Relaxed structures: Ia-3 Dy2O3(110) on R-3m GaGeTe(0001)

2 cells of Dy2O3(110) on 11 of GaGeTe(0001), with [001] along [41-50]; the film is strained by +2.8% and −3.6% in the plane and +0.3% along its normal. The learned potential PET-MAD placed the film on the substrate, for up to three pairs of terminations. DFT then relaxed up to 6 Å on each side of the interface, with the rest of the substrate held and the rest of the film rigid, and the same atoms of each slab alone.

The interface (80 Dy, 44 Ga, 44 Ge, 120 O and 44 Te atoms), relaxed in r2SCAN+rVV10:
332
Lattice="-2.0269 10.5322 0 -14.1885 -3.5107 0 0 0 53.76" pbc="T T F"
Te -14.181 -3.508 6.833
Te -12.154 0.002 6.833
Te -8.1 0.002 6.833
Te -4.046 0.002 6.833
Te -14.181 3.513 6.833
Te -10.127 3.513 6.833
Te -6.073 3.513 6.833
Te -2.019 3.513 6.833
Te -12.154 7.024 6.833
Te -8.1 7.024 6.833
Te -4.046 7.024 6.833
Ga -12.155 -2.338 8.089
Ga -14.182 1.173 8.089
Ga -10.128 1.173 8.089
Ga -6.074 1.173 8.089
Ga -2.021 1.173 8.089
Ga -12.155 4.684 8.089
Ga -8.101 4.684 8.089
Ga -4.047 4.684 8.089
Ga -10.128 8.194 8.089
Ga -6.074 8.194 8.089
Ga -2.021 8.194 8.089
Ge -12.161 -2.341 10.512
Ge -14.188 1.17 10.512
Ge -10.134 1.17 10.512
Ge -6.08 1.17 10.512
Ge -2.026 1.17 10.512
Ge -12.161 4.681 10.512
Ge -8.107 4.681 10.512
Ge -4.053 4.681 10.512
Ge -10.134 8.192 10.512
Ge -6.08 8.192 10.512
Ge -2.026 8.192 10.512
Ge -14.188 -1.17 11.325
Ge -10.135 -1.17 11.325
Ge -6.081 -1.17 11.325
Ge -12.162 2.34 11.325
Ge -8.108 2.34 11.325
Ge -4.054 2.34 11.325
Ge -14.189 5.851 11.325
Ge -10.135 5.851 11.325
Ge -6.081 5.851 11.325
Ge -2.027 5.851 11.325
Ge -4.054 9.362 11.325
Ga -14.188 -1.17 13.749
Ga -10.135 -1.17 13.749
Ga -6.081 -1.17 13.749
Ga -12.162 2.34 13.749
Ga -8.108 2.34 13.749
Ga -4.054 2.34 13.749
Ga -14.188 5.851 13.749
Ga -10.135 5.851 13.749
Ga -6.081 5.851 13.749
Ga -2.027 5.851 13.749
Ga -4.054 9.362 13.749
Te -12.162 0 15.009
Te -8.108 0 15.009
Te -4.054 0 15.009
Te 0 0 15.009
Te -14.188 3.511 15.009
Te -10.135 3.511 15.009
Te -6.081 3.511 15.009
Te -2.027 3.511 15.009
Te -12.162 7.021 15.009
Te -8.108 7.021 15.009
Te -4.054 7.021 15.009
Te -14.188 -1.17 18.575
Te -10.135 -1.17 18.575
Te -6.081 -1.17 18.575
Te -12.162 2.34 18.575
Te -8.108 2.34 18.575
Te -4.054 2.34 18.575
Te -14.189 5.851 18.575
Te -10.135 5.851 18.575
Te -6.081 5.851 18.575
Te -2.027 5.851 18.575
Te -4.054 9.362 18.575
Ga -12.162 0 19.835
Ga -8.108 0 19.835
Ga -4.054 0 19.835
Ga 0 0 19.835
Ga -14.188 3.511 19.835
Ga -10.135 3.511 19.835
Ga -6.081 3.511 19.835
Ga -2.027 3.511 19.835
Ga -12.162 7.021 19.835
Ga -8.108 7.021 19.835
Ga -4.054 7.021 19.835
Ge -12.162 0 22.259
Ge -8.108 0 22.259
Ge -4.054 0 22.259
Ge 0 0 22.259
Ge -14.188 3.511 22.259
Ge -10.135 3.511 22.259
Ge -6.081 3.511 22.259
Ge -2.027 3.511 22.259
Ge -12.162 7.021 22.259
Ge -8.108 7.021 22.259
Ge -4.054 7.021 22.259
Ge -14.191 1.171 23.03
Ge -10.134 1.171 23.044
Ge -6.083 1.18 23.048
Ge -10.13 8.177 23.03
Ge -6.071 8.185 23.036
Ge -12.163 -2.342 23.081
Ge -2.024 1.173 23.08
Ge -12.164 4.683 23.077
Ge -8.115 4.676 23.07
Ge -4.058 4.675 23.054
Ge -2.024 8.198 23.057
Ga -14.204 1.07 25.438
Ga -10.189 8.101 25.441
Ga -12.25 -2.331 25.523
Ga -10.07 1.147 25.466
Ga -2.001 1.247 25.525
Ga -6.03 1.251 25.472
Ga -4.12 4.648 25.478
Ga -12.125 4.749 25.519
Ga -8.141 4.705 25.503
Ga -6.044 8.126 25.453
Ga -1.984 8.229 25.489
Te -6.081 -1.174 26.542
Te -12.166 2.318 26.642
Te -2.042 5.851 26.636
Te -10.11 -1.195 26.691
Te -4.05 9.371 26.72
Te -8.104 2.346 26.775
Te -4.053 2.356 26.838
Te -6.114 5.833 26.776
Te -14.181 5.86 26.823
Te -14.193 -1.123 26.889
Te -10.126 5.85 26.863
O -14.214 -2.306 29.612
O -0.916 4.236 29.642
O -8.099 4.785 29.629
Dy -5.592 -1.104 29.699
O -11.055 -0.777 29.69
Dy -13.629 2.38 29.67
O -4.867 6.25 29.671
O -9.087 7.779 29.689
Dy -8.944 -1.592 29.877
Dy -1.812 0.068 29.94
O -3.948 0.363 29.916
Dy -9.875 3.615 29.932
O -12.015 3.872 29.938
Dy -2.797 5.422 29.891
O -7.298 0.039 29.997
O -15.327 3.522 30.037
Dy -12.125 -2.678 30.117
O -3.913 3.582 30.133
Dy -6.011 4.375 30.109
O -12.059 7.087 30.097
Dy -14.534 -0.597 31.274
O -9.724 1.976 31.292
Dy -8.439 6.437 31.272
O -3.628 8.991 31.307
O -13.088 1.329 31.454
Dy -4.103 1.962 31.547
O -6.247 2.595 31.521
Dy -12.202 5.474 31.537
O -14.345 6.099 31.542
O -6.998 8.339 31.453
Dy -5.053 7.239 31.644
Dy -11.16 0.215 31.652
O -1.904 1.325 31.721
O -9.993 4.84 31.72
O -9.224 -0.863 31.919
Dy -7.787 1.021 31.904
O -6.466 5.479 31.945
O -3.12 6.163 31.928
Dy -1.686 8.031 31.913
O -12.585 -1.551 31.955
Dy -2.04 -0.31 33.305
Dy -10.152 3.203 33.298
O -4.13 3.458 33.338
O -0.799 3.825 33.33
O -12.23 6.971 33.335
O -8.903 7.337 33.337
O -4.16 0.508 33.444
O -12.267 4.023 33.439
Dy -6.315 3.812 33.508
Dy -14.42 7.319 33.514
O -7.073 -0.233 33.621
Dy -13.389 2.037 33.554
O -15.178 3.276 33.639
Dy -7.305 9.054 33.553
O -11.228 1.27 33.717
O -8.113 2.467 33.685
O -5.144 8.289 33.715
O -2.03 9.487 33.69
Dy -8.685 -1.959 33.77
Dy -2.606 5.062 33.775
O -12.692 -1.627 35.06
O -1.801 0.946 35.129
Dy -3.833 2.008 35.123
O -9.909 4.456 35.129
O -6.611 5.394 35.06
Dy -11.941 5.519 35.123
O -9.307 -0.463 35.335
O -3.226 6.559 35.335
Dy -14.705 -0.685 35.39
Dy -7.612 1.07 35.39
O -5.914 2.603 35.446
Dy -15.72 4.581 35.39
O -14.022 6.114 35.446
Dy -8.624 6.336 35.39
O -13.421 1.195 35.649
O -7.34 8.217 35.649
Dy -11.39 0.132 35.655
O -2.528 3.768 35.719
Dy -5.31 7.153 35.655
O -10.636 7.279 35.719
Dy -12.607 -2.946 37.012
Dy -6.527 4.076 37.012
O -7.112 -0.312 37.106
O -3.976 0.901 37.089
O -15.22 3.199 37.106
O -12.084 4.412 37.089
Dy -1.839 0.106 37.247
O -8.142 2.377 37.169
Dy -9.946 3.617 37.247
O -2.062 9.398 37.169
Dy -8.894 -1.671 37.277
O -11.067 1.632 37.347
Dy -2.813 5.351 37.277
O -4.986 8.653 37.347
O -14.423 -1.712 37.41
O -8.342 5.31 37.41
O -11.099 -1.332 37.456
Dy -5.089 -1.046 37.514
Dy -13.197 2.465 37.514
O -5.019 5.69 37.456
O -2.649 3.716 38.816
O -10.757 7.227 38.816
Dy -7.416 1.155 38.896
O -5.995 3.049 38.922
Dy -15.524 4.666 38.896
O -14.103 6.56 38.922
O -13.326 0.786 39.023
O -7.245 7.808 39.023
Dy -11.158 0.19 39.139
Dy -4.067 1.948 39.139
Dy -12.174 5.459 39.139
Dy -5.077 7.212 39.139
O -8.988 -0.403 39.257
O -2.907 6.618 39.257
O -2.136 0.846 39.358
Dy -0.716 2.74 39.381
O -10.244 4.357 39.358
Dy -8.823 6.251 39.381
O -5.481 0.179 39.462
O -13.589 3.69 39.462
Dy -9.121 -2.081 40.765
O -11.216 1.714 40.823
Dy -3.04 4.94 40.765
O -5.135 8.736 40.823
O -11.251 -1.247 40.932
O -7.894 2.098 40.869
O -5.17 5.775 40.932
O -1.813 9.119 40.869
Dy -13.424 2.054 41
Dy -6.29 3.791 41.032
Dy -14.398 7.302 41.032
Dy -7.343 9.075 41
O -14.177 -1.99 41.109
O -8.096 5.032 41.109
O -4.153 2.994 41.19
O -1.018 4.207 41.173
O -12.261 6.505 41.19
O -9.125 7.718 41.173
Dy -1.602 -0.18 41.266
Dy -9.709 3.331 41.266
O -5.572 0.137 42.547
O -13.679 3.648 42.547
O -8.89 -0.809 42.62
Dy -10.913 0.251 42.625
O -2.809 6.213 42.62
Dy -4.833 7.273 42.625
Dy -14.695 -0.701 42.884
O -12.999 0.834 42.929
Dy -7.611 1.076 42.869
O -2.209 1.295 42.862
Dy -15.719 4.586 42.869
O -10.317 4.805 42.862
Dy -8.614 6.321 42.884
O -6.919 7.856 42.929
Dy -4.305 1.887 43.132
Dy -12.413 5.397 43.132
O -9.624 2.034 43.234
O -6.33 2.95 43.177
O -14.438 6.461 43.177
O -3.543 9.056 43.234
Dy -5.498 -1.24 44.531
Dy -13.606 2.27 44.531
O -11.063 -0.895 44.575
O -1.047 4.124 44.621
O -4.982 6.126 44.575
O -9.154 7.635 44.621
O -14.197 -2.06 44.652
O -8.117 4.962 44.652
Dy -8.928 -1.677 44.767
Dy -2.847 5.344 44.767
O -7.321 0.035 44.86
Dy -1.789 0.096 44.884
O -4.006 3.358 44.918
O -15.428 3.546 44.86
Dy -9.897 3.607 44.884
O -12.113 6.869 44.918
O -4.011 0.433 44.98
O -12.119 3.944 44.98
Dy -12.223 -2.863 45.194
Dy -6.142 4.159 45.194
O -9.694 1.907 46.27
O -3.613 8.929 46.27
Dy -14.439 -0.613 46.35
O -13.067 1.236 46.355
Dy -8.358 6.408 46.35
O -6.987 8.257 46.355
Dy -11.177 0.126 46.522
Dy -4.064 1.912 46.506
Dy -12.172 5.422 46.506
Dy -5.096 7.147 46.522
O -6.208 2.361 46.62
O -14.316 5.872 46.62
Dy -7.898 0.938 46.7
O -1.981 1.637 46.73
O -10.089 5.148 46.73
Dy -1.818 7.96 46.7
O -9.144 -0.857 46.82
O -3.063 6.165 46.82
O -12.555 -1.508 46.899
O -6.474 5.514 46.899

The strained slab of Ia-3 Dy2O3(110) alone (80 Dy and 120 O atoms), relaxed in r2SCAN+rVV10:
200
Lattice="-2.0269 10.5322 0 -14.1885 -3.5107 0 0 0 30.72" pbc="T T F"
O -14.185 -2.254 6.745
O -8.105 4.768 6.745
Dy -5.557 -1.118 6.786
O -10.973 -0.763 6.765
Dy -13.665 2.393 6.786
O -0.936 4.278 6.762
O -4.892 6.258 6.765
O -9.044 7.789 6.762
Dy -8.91 -1.595 7.002
O -3.912 0.354 6.992
O -12.019 3.865 6.992
Dy -2.83 5.426 7.002
O -7.252 0.033 7.113
Dy -1.77 0.122 7.064
O -15.359 3.544 7.113
Dy -9.877 3.633 7.064
Dy -12.1 -2.631 7.215
O -3.927 3.591 7.247
Dy -6.019 4.391 7.215
O -12.034 7.102 7.247
Dy -14.523 -0.577 8.364
O -9.705 1.986 8.403
Dy -8.442 6.445 8.364
O -3.624 9.008 8.403
O -13.082 1.35 8.55
O -7.001 8.371 8.55
Dy -4.108 1.963 8.641
O -6.244 2.605 8.632
Dy -12.216 5.474 8.641
O -14.352 6.115 8.632
Dy -11.139 0.233 8.738
Dy -5.058 7.254 8.738
O -1.898 1.339 8.83
O -10.005 4.85 8.83
O -9.21 -0.853 9.027
Dy -7.77 1.025 9.014
O -3.13 6.168 9.027
Dy -1.689 8.046 9.014
O -12.553 -1.523 9.051
O -6.472 5.499 9.051
Dy -2.04 -0.305 10.412
Dy -10.148 3.205 10.412
O -4.123 3.459 10.437
O -0.793 3.834 10.435
O -12.231 6.97 10.437
O -8.901 7.344 10.435
O -4.158 0.513 10.546
O -12.265 4.024 10.546
Dy -6.309 3.819 10.614
Dy -14.416 7.33 10.614
O -7.07 -0.229 10.732
Dy -13.386 2.04 10.661
O -15.177 3.282 10.732
Dy -7.305 9.061 10.661
O -11.223 1.272 10.813
O -8.107 2.473 10.79
O -5.142 8.294 10.813
O -2.026 9.494 10.79
Dy -8.684 -1.955 10.878
Dy -2.603 5.066 10.878
O -12.689 -1.622 12.165
O -1.798 0.951 12.234
Dy -3.829 2.014 12.229
O -9.905 4.462 12.234
O -6.608 5.4 12.165
Dy -11.937 5.525 12.229
O -9.303 -0.457 12.44
O -3.222 6.564 12.44
Dy -14.702 -0.68 12.495
Dy -7.609 1.076 12.495
Dy -15.717 4.587 12.495
Dy -8.621 6.342 12.495
O -5.911 2.609 12.551
O -14.018 6.12 12.551
Dy -11.387 0.137 12.761
O -13.418 1.201 12.755
O -2.524 3.774 12.825
Dy -5.306 7.159 12.761
O -10.632 7.284 12.825
O -7.337 8.222 12.755
Dy -12.604 -2.94 14.117
Dy -6.523 4.082 14.117
O -7.109 -0.306 14.211
O -3.973 0.907 14.194
O -15.216 3.205 14.211
O -12.081 4.418 14.194
O -8.139 2.382 14.274
O -2.058 9.404 14.274
Dy -8.891 -1.665 14.383
Dy -1.835 0.112 14.353
Dy -9.943 3.623 14.353
Dy -2.81 5.356 14.383
O -14.42 -1.706 14.516
O -11.063 1.637 14.452
O -8.339 5.315 14.516
O -4.982 8.659 14.452
O -11.096 -1.326 14.561
Dy -5.085 -1.04 14.619
Dy -13.193 2.471 14.619
O -5.015 5.696 14.561
O -2.646 3.722 15.921
O -10.754 7.232 15.921
Dy -7.413 1.161 16.002
O -5.992 3.055 16.027
Dy -15.52 4.672 16.002
O -14.1 6.566 16.027
O -13.323 0.792 16.128
O -7.242 7.814 16.128
Dy -11.154 0.196 16.245
Dy -4.063 1.954 16.244
Dy -12.171 5.465 16.244
Dy -5.073 7.218 16.245
O -8.985 -0.398 16.362
O -2.904 6.624 16.362
O -2.133 0.852 16.463
Dy -0.712 2.746 16.487
O -10.241 4.363 16.463
Dy -8.82 6.256 16.487
O -5.477 0.185 16.567
O -13.585 3.695 16.567
Dy -9.118 -2.076 17.87
O -11.212 1.72 17.928
Dy -3.037 4.946 17.87
O -5.131 8.742 17.928
O -11.247 -1.241 18.038
O -7.89 2.103 17.974
O -5.166 5.78 18.038
O -1.809 9.125 17.974
Dy -13.421 2.06 18.106
Dy -6.287 3.796 18.137
Dy -14.395 7.307 18.137
Dy -7.34 9.081 18.106
O -14.173 -1.984 18.214
O -8.092 5.037 18.214
O -4.149 3 18.296
O -1.014 4.213 18.278
O -12.257 6.511 18.296
O -9.122 7.723 18.278
Dy -1.598 -0.174 18.371
Dy -9.706 3.337 18.371
O -8.886 -0.803 19.725
O -5.568 0.143 19.652
Dy -10.91 0.257 19.73
O -13.676 3.654 19.652
O -2.806 6.218 19.725
Dy -4.829 7.279 19.73
Dy -14.691 -0.695 19.989
O -12.996 0.84 20.034
Dy -7.607 1.081 19.975
O -2.206 1.3 19.967
Dy -15.715 4.592 19.975
O -10.313 4.811 19.967
Dy -8.61 6.326 19.989
O -6.915 7.861 20.034
Dy -4.301 1.892 20.238
Dy -12.409 5.403 20.238
O -9.62 2.04 20.339
O -6.326 2.956 20.282
O -14.434 6.466 20.282
O -3.539 9.062 20.339
Dy -5.494 -1.235 21.636
Dy -13.602 2.276 21.636
O -11.059 -0.889 21.68
O -1.043 4.13 21.726
O -4.979 6.132 21.68
O -9.151 7.641 21.726
O -14.194 -2.054 21.758
O -8.113 4.967 21.758
Dy -8.924 -1.671 21.873
Dy -2.844 5.35 21.873
O -7.317 0.041 21.966
Dy -1.786 0.102 21.989
O -4.002 3.363 22.023
O -15.425 3.551 21.966
Dy -9.893 3.613 21.989
O -12.11 6.874 22.023
O -4.008 0.439 22.085
O -12.115 3.95 22.085
Dy -12.22 -2.857 22.299
Dy -6.139 4.165 22.299
O -9.69 1.913 23.375
O -3.609 8.935 23.375
Dy -14.436 -0.608 23.455
O -13.064 1.241 23.46
Dy -8.355 6.414 23.455
O -6.983 8.263 23.46
Dy -11.173 0.132 23.628
Dy -4.06 1.917 23.612
Dy -12.168 5.428 23.612
Dy -5.093 7.153 23.628
O -6.204 2.367 23.725
O -14.312 5.878 23.725
Dy -7.895 0.944 23.806
O -1.978 1.643 23.835
O -10.085 5.153 23.835
Dy -1.814 7.965 23.806
O -9.14 -0.851 23.926
O -3.059 6.17 23.926
O -12.552 -1.502 24.005
O -6.471 5.52 24.005

The interface (80 Dy, 44 Ga, 44 Ge, 120 O and 44 Te atoms), relaxed in r2SCAN+rVV10:
332
Lattice="-2.0269 10.5322 0 -14.1885 -3.5107 0 0 0 53.76" pbc="T T F"
Te -14.181 -3.508 6.863
Te -12.154 0.002 6.863
Te -8.1 0.002 6.863
Te -4.046 0.002 6.863
Te -14.181 3.513 6.863
Te -10.127 3.513 6.863
Te -6.073 3.513 6.863
Te -2.019 3.513 6.863
Te -12.154 7.024 6.863
Te -8.1 7.024 6.863
Te -4.046 7.024 6.863
Ga -12.155 -2.338 8.119
Ga -14.182 1.173 8.119
Ga -10.128 1.173 8.119
Ga -6.074 1.173 8.119
Ga -2.021 1.173 8.119
Ga -12.155 4.684 8.119
Ga -8.101 4.684 8.119
Ga -4.047 4.684 8.119
Ga -10.128 8.194 8.119
Ga -6.074 8.194 8.119
Ga -2.021 8.194 8.119
Ge -12.161 -2.341 10.542
Ge -14.188 1.17 10.542
Ge -10.134 1.17 10.542
Ge -6.08 1.17 10.542
Ge -2.026 1.17 10.542
Ge -12.161 4.681 10.542
Ge -8.107 4.681 10.542
Ge -4.053 4.681 10.542
Ge -10.134 8.192 10.542
Ge -6.08 8.192 10.542
Ge -2.026 8.192 10.542
Ge -14.188 -1.17 11.355
Ge -10.135 -1.17 11.355
Ge -6.081 -1.17 11.355
Ge -12.162 2.34 11.355
Ge -8.108 2.34 11.355
Ge -4.054 2.34 11.355
Ge -14.189 5.851 11.355
Ge -10.135 5.851 11.355
Ge -6.081 5.851 11.355
Ge -2.027 5.851 11.355
Ge -4.054 9.362 11.355
Ga -14.188 -1.17 13.779
Ga -10.135 -1.17 13.779
Ga -6.081 -1.17 13.779
Ga -12.162 2.34 13.779
Ga -8.108 2.34 13.779
Ga -4.054 2.34 13.779
Ga -14.188 5.851 13.779
Ga -10.135 5.851 13.779
Ga -6.081 5.851 13.779
Ga -2.027 5.851 13.779
Ga -4.054 9.362 13.779
Te -12.162 0 15.039
Te -8.108 0 15.039
Te -4.054 0 15.039
Te 0 0 15.039
Te -14.188 3.511 15.039
Te -10.135 3.511 15.039
Te -6.081 3.511 15.039
Te -2.027 3.511 15.039
Te -12.162 7.021 15.039
Te -8.108 7.021 15.039
Te -4.054 7.021 15.039
Te -14.188 -1.17 18.605
Te -10.135 -1.17 18.605
Te -6.081 -1.17 18.605
Te -12.162 2.34 18.605
Te -8.108 2.34 18.605
Te -4.054 2.34 18.605
Te -14.189 5.851 18.605
Te -10.135 5.851 18.605
Te -6.081 5.851 18.605
Te -2.027 5.851 18.605
Te -4.054 9.362 18.605
Ga -12.162 0 19.865
Ga -8.108 0 19.865
Ga -4.054 0 19.865
Ga 0 0 19.865
Ga -14.188 3.511 19.865
Ga -10.135 3.511 19.865
Ga -6.081 3.511 19.865
Ga -2.027 3.511 19.865
Ga -12.162 7.021 19.865
Ga -8.108 7.021 19.865
Ga -4.054 7.021 19.865
Ge -12.162 0 22.289
Ge -8.108 0 22.289
Ge -4.054 0 22.289
Ge 0 0 22.289
Ge -14.188 3.511 22.289
Ge -10.135 3.511 22.289
Ge -6.081 3.511 22.289
Ge -2.027 3.511 22.289
Ge -12.162 7.021 22.289
Ge -8.108 7.021 22.289
Ge -4.054 7.021 22.289
Ge -12.16 -2.336 23.095
Ge -14.191 1.171 23.094
Ge -10.13 1.163 23.106
Ge -6.077 1.168 23.095
Ge -2.02 1.167 23.073
Ge -12.165 4.679 23.098
Ge -8.116 4.68 23.052
Ge -4.055 4.689 23.079
Ge -10.131 8.19 23.094
Ge -6.082 8.188 23.071
Ge -2.03 8.186 23.086
Ga -12.095 -2.31 25.527
Ga -14.277 1.208 25.527
Ga -6.08 1.174 25.532
Ga -2.022 1.176 25.497
Ga -12.187 4.685 25.539
Ga -8.077 4.661 25.458
Ga -3.969 4.753 25.499
Ga -2.047 8.139 25.511
Ga -10.155 8.237 25.525
Ga -6.138 8.195 25.486
Ga -10.133 1.109 25.55
Te -4.016 2.39 26.719
Te -10.122 5.848 26.734
Te -6.107 5.839 26.732
Te -4.085 9.349 26.72
Te -14.176 -1.168 26.762
Te -6.087 -1.159 26.809
Te -12.17 2.324 26.772
Te -8.095 2.366 26.77
Te -14.239 5.867 26.75
Te -10.105 -1.203 26.897
Te -2.035 5.892 26.916
O -8.252 0.477 29.549
O -2.118 7.522 29.549
O -11.539 -0.505 29.632
Dy -13.463 0.531 29.717
O -5.385 6.543 29.689
Dy -7.33 7.574 29.715
O -4.866 1.868 29.843
O -1.408 4.508 29.779
O -12.895 5.359 29.816
O -9.462 8.021 29.823
Dy -10.209 1.338 29.983
Dy -3.117 3.114 29.982
Dy -11.165 6.618 29.972
Dy -4.074 8.386 29.999
Dy -6.979 2.131 30.178
Dy -15.017 5.658 30.156
O -6.19 9.248 30.247
O -2.838 10.204 30.237
O -12.317 2.186 30.309
O -8.991 3.163 30.272
Dy -8.055 -0.922 31.287
Dy -1.956 6.11 31.292
O -2.59 1.781 31.53
O -10.681 5.31 31.55
O -13.654 -0.542 31.562
Dy -4.402 0.419 31.617
Dy -12.484 3.928 31.623
O -3.586 4.429 31.581
O -7.55 6.488 31.561
O -11.7 7.944 31.56
Dy -11.509 -1.363 31.688
Dy -5.412 5.666 31.71
O -6.553 3.705 31.836
O -14.651 7.212 31.838
O -9.892 0.311 31.864
O -6.605 0.742 31.865
O -14.681 4.259 31.853
O -3.765 7.332 31.893
Dy -0.558 0.983 31.96
Dy -8.663 4.502 31.973
O -6.229 9.322 33.249
O -12.305 2.3 33.265
O -1.472 5.136 33.333
O -9.588 8.647 33.335
Dy -2.872 3.231 33.366
Dy -10.985 6.75 33.361
O -8.801 2.856 33.493
O -2.721 9.879 33.489
Dy -13.725 0.537 33.588
Dy -6.628 2.258 33.591
Dy -14.735 5.765 33.588
Dy -7.65 7.56 33.587
O -4.46 1.665 33.675
O -12.565 5.178 33.678
O -11.8 -0.588 33.8
Dy -10.384 1.306 33.822
O -5.721 6.444 33.811
Dy -4.303 8.33 33.827
O -0.971 2.264 33.916
O -9.079 5.778 33.918
Dy -4.595 -0.003 35.202
Dy -12.703 3.507 35.202
O -6.69 3.792 35.26
O -3.368 4.176 35.306
O -14.797 7.303 35.26
O -11.476 7.686 35.306
Dy -0.79 0.621 35.438
O -6.725 0.831 35.37
Dy -8.898 4.132 35.438
O -14.832 4.342 35.37
Dy -7.845 -1.153 35.469
O -9.651 0.088 35.546
Dy -1.764 5.869 35.469
O -3.57 7.11 35.546
O -13.815 1.561 35.627
O -10.68 2.774 35.61
O -7.734 8.583 35.627
O -4.599 9.796 35.61
Dy -11.264 -1.613 35.703
Dy -5.183 5.409 35.703
O -1.072 2.206 36.996
O -9.18 5.717 36.996
O -4.369 1.268 37.066
Dy -6.401 2.331 37.06
O -12.477 4.779 37.066
Dy -14.509 5.842 37.06
O -11.875 -0.14 37.272
Dy -10.181 1.393 37.327
Dy -3.085 3.148 37.326
Dy -11.193 6.659 37.326
O -5.794 6.881 37.272
Dy -4.1 8.415 37.327
O -8.483 2.926 37.383
O -2.402 9.947 37.383
Dy -13.959 0.454 37.592
O -1.801 5.029 37.586
Dy -7.878 7.476 37.592
O -9.909 8.539 37.586
O -5.096 4.091 37.656
O -13.204 7.601 37.656
Dy -0.987 0.888 38.949
Dy -9.095 4.399 38.949
O -9.68 0.011 39.043
O -6.545 1.224 39.025
O -14.652 4.735 39.025
O -3.6 7.032 39.043
O -10.711 2.699 39.106
O -4.63 9.721 39.106
Dy -11.463 -1.348 39.214
Dy -4.407 0.429 39.184
Dy -12.514 3.94 39.184
Dy -5.382 5.673 39.214
O -13.635 1.954 39.284
O -2.803 2.122 39.347
O -10.911 5.632 39.347
O -7.554 8.976 39.284
O -13.668 -1.009 39.393
O -7.587 6.012 39.393
Dy -7.657 -0.723 39.451
Dy -1.576 6.299 39.451
Dy -9.984 1.478 40.833
O -5.218 4.039 40.752
O -13.325 7.549 40.752
Dy -3.904 8.499 40.833
O -8.564 3.372 40.858
O -2.483 10.393 40.858
O -1.706 4.62 40.96
O -9.814 8.13 40.96
Dy -13.726 0.513 41.076
Dy -6.635 2.271 41.076
Dy -14.743 5.782 41.076
Dy -7.645 7.535 41.076
O -11.556 -0.081 41.194
O -5.476 6.941 41.194
O -4.705 1.169 41.295
Dy -3.284 3.063 41.318
O -12.812 4.68 41.295
Dy -11.392 6.573 41.318
O -8.049 0.502 41.399
O -1.968 7.523 41.399
Dy -11.691 -1.784 42.701
O -13.789 2.059 42.742
Dy -5.611 5.237 42.701
O -7.708 9.08 42.742
O -13.831 -0.931 42.847
O -10.486 2.44 42.796
O -7.75 6.09 42.847
O -4.405 9.461 42.796
Dy -7.906 -1.137 42.934
Dy -1.825 5.885 42.934
Dy -0.754 0.602 42.956
Dy -8.862 4.113 42.956
O -2.562 1.842 43.068
O -3.588 4.505 43.125
O -10.67 5.353 43.068
O -11.696 8.015 43.125
Dy -4.169 0.17 43.179
O -6.726 3.28 43.154
Dy -12.277 3.681 43.179
O -14.834 6.791 43.154
O -11.478 -0.453 44.499
O -8.201 0.459 44.52
Dy -13.524 0.593 44.535
O -5.397 6.569 44.499
O -2.12 7.481 44.52
Dy -7.443 7.615 44.535
O -4.763 1.627 44.819
O -12.871 5.138 44.819
Dy -10.198 1.412 44.852
O -1.383 4.729 44.864
O -9.491 8.239 44.864
Dy -4.117 8.434 44.852
Dy -3.053 3.189 44.966
Dy -11.16 6.7 44.966
O -8.911 3.308 45.098
O -2.831 10.33 45.098
Dy -6.852 2.232 45.217
O -12.217 2.352 45.19
Dy -14.96 5.743 45.217
O -6.136 9.374 45.19
Dy -8.172 -0.768 46.383
O -13.68 -0.564 46.413
Dy -2.091 6.253 46.383
O -7.599 6.458 46.413
Dy -11.488 -1.28 46.543
O -3.613 4.618 46.465
Dy -5.407 5.742 46.543
O -11.721 8.128 46.465
Dy -4.395 0.434 46.579
Dy -12.502 3.945 46.579
O -2.614 1.658 46.678
O -6.615 3.821 46.698
O -10.722 5.169 46.678
O -14.723 7.332 46.698
O -10.01 0.39 46.796
Dy -0.506 1.153 46.778
Dy -8.614 4.664 46.778
O -3.929 7.412 46.796
O -6.488 0.562 46.862
O -14.596 4.073 46.862
